Relaxed structures: KBrF6

In KBrF6, every K atom was replaced by Li, Rb or Cs. Each began in the structure of KBrF6, and the atoms and the lattice relaxed within its symmetry.

KBrF6 (R-3m), relaxed in HSE06 (VASP):
{"group": "R-3m", "cell": {"a": 7.69, "c": 7.497}, "sites": [["Br", "3b", 0, 0, 0.5], ["F", "18h", 0.1082, 0.5541, 0.314], ["K", "3a", 0, 0, 0]]}

KBrF6 (R-3m), relaxed in rMS-RPBEl (VASP):
{"group": "R-3m", "cell": {"a": 8.213, "c": 7.763}, "sites": [["Br", "3b", 0, 0, 0.5], ["F", "18h", 0.1077, 0.2153, 0.645], ["K", "3a", 0, 0, 0]]}

KBrF6 (R-3m), relaxed in LDA (SIESTA):
{"group": "R-3m", "cell": {"a": 7.238, "c": 6.891}, "sites": [["Br", "3b", 0, 0, 0.5], ["F", "18h", 0.0931, 0.5466, 0.3327], ["K", "3a", 0, 0, 0]]}

LiBrF6 (R-3m), unstable to distortion according to a learned potential, relaxed in rMS-RPBEl (VASP):
{"group": "R-3m", "cell": {"a": 10.089, "c": 5.598}, "sites": [["Br", "3b", 0, 0, 0.5], ["F", "18h", 0.0849, 0.1697, 0.7131], ["Li", "3a", 0, 0, 0]]}

RbBrF6 (R-3m), relaxed in PBEsol (VASP):
{"group": "R-3m", "cell": {"a": 7.792, "c": 7.594}, "sites": [["Br", "3b", 0, 0, 0.5], ["F", "18h", 0.1084, 0.5542, 0.3137], ["Rb", "3a", 0, 0, 0]]}

RbBrF6 (R-3m), relaxed in rMS-RPBEl (VASP):
{"group": "R-3m", "cell": {"a": 8.372, "c": 8.123}, "sites": [["Br", "3b", 0, 0, 0.5], ["F", "18h", 0.1059, 0.2119, 0.6378], ["Rb", "3a", 0, 0, 0]]}

RbBrF6 (R-3m), relaxed in LDA (SIESTA):
{"group": "R-3m", "cell": {"a": 7.377, "c": 7.121}, "sites": [["Br", "3b", 0, 0, 0.5], ["F", "18h", 0.0965, 0.5482, 0.3259], ["Rb", "3a", 0, 0, 0]]}

CsBrF6 (R-3m), relaxed in rMS-RPBEl (VASP):
{"group": "R-3m", "cell": {"a": 8.609, "c": 8.58}, "sites": [["Br", "3b", 0, 0, 0.5], ["Cs", "3a", 0, 0, 0], ["F", "18h", 0.1033, 0.2067, 0.6299]]}

CsBrF6 (R-3m), relaxed in LDA (SIESTA):
{"group": "R-3m", "cell": {"a": 7.574, "c": 7.47}, "sites": [["Br", "3b", 0, 0, 0.5], ["Cs", "3a", 0, 0, 0], ["F", "18h", 0.1013, 0.5506, 0.317]]}

RbBrF6 (R-3m), held on the lattice of KBrF6, relaxed in HSE06 (VASP):
{"group": "R-3m", "cell": {"a": 7.689, "c": 7.5}, "sites": [["Br", "3b", 0, 0, 0.5], ["F", "18h", 0.108, 0.554, 0.3131], ["Rb", "3a", 0, 0, 0]]}

RbBrF6 (R-3m), held on the lattice of KBrF6, relaxed in PBEsol (VASP):
{"group": "R-3m", "cell": {"a": 7.636, "c": 7.325}, "sites": [["Br", "3b", 0, 0, 0.5], ["F", "18h", 0.1041, 0.5521, 0.3187], ["Rb", "3a", 0, 0, 0]]}

RbBrF6 (R-3m), held on the lattice of KBrF6, relaxed in r2SCAN (VASP):
{"group": "R-3m", "cell": {"a": 7.541, "c": 7.254}, "sites": [["Br", "3b", 0, 0, 0.5], ["F", "18h", 0.1017, 0.5508, 0.3198], ["Rb", "3a", 0, 0, 0]]}

RbBrF6 (R-3m), held on the lattice of KBrF6, relaxed in rMS-RPBEl (VASP):
{"group": "R-3m", "cell": {"a": 8.213, "c": 7.763}, "sites": [["Br", "3b", 0, 0, 0.5], ["F", "18h", 0.1079, 0.2157, 0.644], ["Rb", "3a", 0, 0, 0]]}

RbBrF6 (R-3m), held on the lattice of KBrF6, relaxed in LDA (SIESTA):
{"group": "R-3m", "cell": {"a": 7.236, "c": 6.888}, "sites": [["Br", "3b", 0, 0, 0.5], ["F", "18h", 0.0922, 0.5461, 0.33], ["Rb", "3a", 0, 0, 0]]}
